Relaxed structures: Im-3m Na(110) on I4/mcm TiSb2(101)

12 cells of Na(110) on 5 of TiSb2(101), with [1-11] along [1-3-1]; the film is strained by +0.8% and −1.5% in the plane and +0.8% along its normal. The learned potential PET-MAD placed the film on the substrate, for up to three pairs of terminations. DFT then relaxed up to 6 Å on each side of the interface, with the rest of the substrate held and the rest of the film rigid, and the same atoms of each slab alone.

The interface (Na48Sb60Ti30), relaxed in r2SCAN+rVV10:
138
Lattice="-9.5634 5.327 0 -8.5586 -10.654 0 0 0 36" pbc="T T F"
Sb -14.034 -5.022 6.579
Sb -8.497 -5.022 6.579
Sb -12.523 0.305 6.579
Sb -6.986 0.305 6.579
Sb -1.449 0.305 6.579
Ti -16.88 -4.506 7.074
Ti -11.342 -4.506 7.074
Ti -5.805 -4.506 7.074
Ti -9.832 0.821 7.074
Ti -4.295 0.821 7.074
Sb -11.486 -7.282 7.225
Sb -5.949 -7.282 7.225
Sb -9.975 -1.955 7.225
Sb -4.438 -1.955 7.225
Sb -8.464 3.372 7.225
Sb -8.839 -7.872 8.53
Sb -12.866 -2.545 8.53
Sb -7.329 -2.545 8.53
Sb -11.355 2.782 8.53
Sb -5.818 2.782 8.53
Ti -12.815 -5.479 9.187
Ti -7.278 -5.479 9.187
Ti -11.304 -0.152 9.187
Ti -5.767 -0.152 9.187
Ti -0.23 -0.152 9.187
Sb -15.586 -4.726 9.584
Sb -10.049 -4.726 9.584
Sb -4.512 -4.726 9.584
Sb -8.538 0.601 9.584
Sb -3.001 0.601 9.584
Sb -11.569 -7.48 10.882
Sb -6.031 -7.48 10.882
Sb -10.058 -2.153 10.882
Sb -4.521 -2.153 10.882
Sb -8.547 3.174 10.882
Ti -14.342 -6.669 11.3
Ti -8.805 -6.669 11.3
Ti -12.831 -1.342 11.3
Ti -7.294 -1.342 11.3
Ti -1.757 -1.342 11.3
Sb -8.773 -9.545 11.744
Sb -12.8 -4.218 11.744
Sb -7.263 -4.218 11.744
Sb -11.289 1.109 11.744
Sb -5.752 1.109 11.744
Sb -15.891 -4.912 13.072
Sb -10.353 -4.912 13.072
Sb -4.816 -4.912 13.072
Sb -8.843 0.415 13.072
Sb -3.306 0.415 13.072
Ti -10.322 -7.785 13.506
Ti -14.341 -2.462 13.49
Ti -8.797 -2.46 13.493
Ti -3.265 -2.454 13.486
Ti -7.304 2.876 13.487
Sb -13.09 -6.977 13.947
Sb -7.553 -6.972 13.937
Sb -11.568 -1.649 13.927
Sb -6.03 -1.648 13.93
Sb -10.076 3.686 13.958
Sb -9.086 -9.709 15.236
Sb -13.087 -4.398 15.21
Sb -7.538 -4.398 15.215
Sb -11.556 0.946 15.187
Sb -6.044 0.954 15.175
Ti -15.839 -3.596 15.698
Ti -10.278 -3.607 15.69
Ti -4.72 -3.602 15.688
Ti -8.761 1.716 15.721
Ti -3.263 1.715 15.74
Sb -15.813 -6.482 16.171
Sb -10.266 -6.497 16.21
Sb -14.291 -1.166 16.155
Sb -8.747 -1.176 16.165
Sb -3.208 -1.159 16.184
Sb -6.231 -1.855 17.447
Sb -11.806 -1.843 17.451
Sb -13.333 -7.155 17.591
Sb -7.762 -7.165 17.593
Sb -10.304 3.455 17.606
Ti -17.497 -4.61 17.703
Ti -11.931 -4.59 17.715
Ti -6.343 -4.605 17.706
Ti -10.461 0.67 17.694
Ti -5.083 0.735 17.711
Sb -14.923 -4.079 18.516
Sb -3.793 -4.103 18.629
Sb -9.367 -3.993 18.604
Sb -2.604 1.05 18.746
Sb -7.97 1.129 18.738
Na -10.237 -6.859 19.665
Na -7.415 3.882 19.71
Na -14.091 -1.472 19.808
Na -7.848 -1.559 20.159
Na -4.233 -1.538 20.202
Na -11.042 -2.296 20.573
Na -7.315 -8.455 20.736
Na -0.942 -0.51 20.724
Na -10.757 1.485 20.66
Na -4.894 1.964 20.714
Na -13.188 -5.139 20.832
Na -7.357 -4.901 20.809
Na -13.097 0.35 23.04
Na -8.358 2.064 23.055
Na -10.465 -8.605 23.235
Na -10.108 -4.912 23.28
Na -16.778 -5.144 23.577
Na -13.307 -3.085 23.599
Na -6.475 -3.08 23.619
Na -9.651 -1.198 23.616
Na -5.463 0.12 23.611
Na -6.923 -6.747 23.734
Na -2.312 -1.713 23.681
Na -13.616 -6.849 23.76
Na -8.662 -7.686 26.452
Na -11.85 -5.91 26.452
Na -4.929 -5.91 26.452
Na -15.038 -4.135 26.452
Na -8.117 -4.135 26.452
Na -11.305 -2.359 26.452
Na -4.383 -2.359 26.452
Na -7.571 -0.583 26.452
Na -0.65 -0.583 26.452
Na -10.759 1.192 26.452
Na -3.837 1.192 26.452
Na -7.025 2.968 26.452
Na -10.529 -8.57 29.431
Na -13.717 -6.794 29.431
Na -6.795 -6.794 29.431
Na -16.905 -5.019 29.431
Na -9.983 -5.019 29.431
Na -13.171 -3.243 29.431
Na -6.25 -3.243 29.431
Na -9.438 -1.467 29.431
Na -2.516 -1.467 29.431
Na -12.625 0.308 29.431
Na -5.704 0.308 29.431
Na -8.892 2.084 29.431

The strained slab of Im-3m Na(110) alone (Na48), relaxed in r2SCAN+rVV10:
48
Lattice="-9.5634 5.327 0 -8.5586 -10.654 0 0 0 22.4" pbc="T T F"
Na -4.921 -5.939 6.73
Na -8.1 -4.223 6.714
Na -15.025 -4.13 6.734
Na -11.336 -2.346 6.716
Na -7.613 -0.638 6.723
Na -0.644 -0.57 6.739
Na -7.034 2.951 6.733
Na -8.64 -7.681 6.763
Na -11.888 -5.885 6.783
Na -4.426 -2.397 6.75
Na -10.768 1.141 6.779
Na -3.865 1.195 6.774
Na -10.509 -8.573 9.723
Na -13.706 -6.831 9.733
Na -6.848 -6.817 9.702
Na -16.899 -5.019 9.712
Na -10.046 -5.047 9.675
Na -13.166 -3.265 9.695
Na -6.263 -3.219 9.704
Na -2.499 -1.496 9.714
Na -12.622 0.258 9.716
Na -5.71 0.267 9.733
Na -8.869 2.059 9.746
Na -9.465 -1.475 9.777
Na -8.665 -7.705 12.706
Na -11.852 -5.929 12.706
Na -4.931 -5.929 12.706
Na -15.04 -4.153 12.706
Na -8.119 -4.153 12.706
Na -11.307 -2.378 12.706
Na -4.385 -2.377 12.706
Na -7.573 -0.602 12.706
Na -0.652 -0.602 12.706
Na -10.761 1.174 12.706
Na -3.84 1.174 12.706
Na -7.027 2.949 12.706
Na -10.531 -8.588 15.686
Na -13.719 -6.813 15.686
Na -6.798 -6.813 15.686
Na -16.907 -5.037 15.686
Na -9.985 -5.037 15.686
Na -13.173 -3.261 15.686
Na -6.252 -3.261 15.686
Na -9.44 -1.486 15.686
Na -2.518 -1.486 15.686
Na -12.627 0.29 15.686
Na -5.706 0.29 15.686
Na -8.894 2.066 15.686
